Relaxed surfaces of YS (Fm-3m)

Miller indices refer to the conventional cell with roughly a = 5.5 Å. A slab's termination, or an adsorbate's site, needn't be the most stable one. Unless it was free, the lattice is the bulk crystal's, which may come from another functional.

A (111) slab with S beyond the crystal's formula (S5Y4), relaxed in r2SCAN+rVV10:
9
Lattice="3.8969 0 0 -1.9484 3.3748 0 0 0 28.0272" pbc="T T F"
S 0 2.25 7.717
Y 0 0 9.012
S 1.948 1.125 10.817
Y 0 2.25 12.511
S 0 0 14.014
Y 1.948 1.125 15.516
S 0 2.25 17.21
Y 0 0 19.015
S 1.948 1.125 20.31

A (111) slab with Y beyond the crystal's formula (S4Y5), relaxed in r2SCAN+rVV10:
9
Lattice="3.8969 0 0 -1.9484 3.3748 0 0 0 28.0272" pbc="T T F"
Y 0 0 7.68
S 1.948 1.125 9.232
Y 0 2.25 10.782
S 0 0 12.416
Y 1.948 1.125 14.014
S 0 2.25 15.611
Y 0 0 17.245
S 1.948 1.125 18.795
Y 0 2.25 20.348
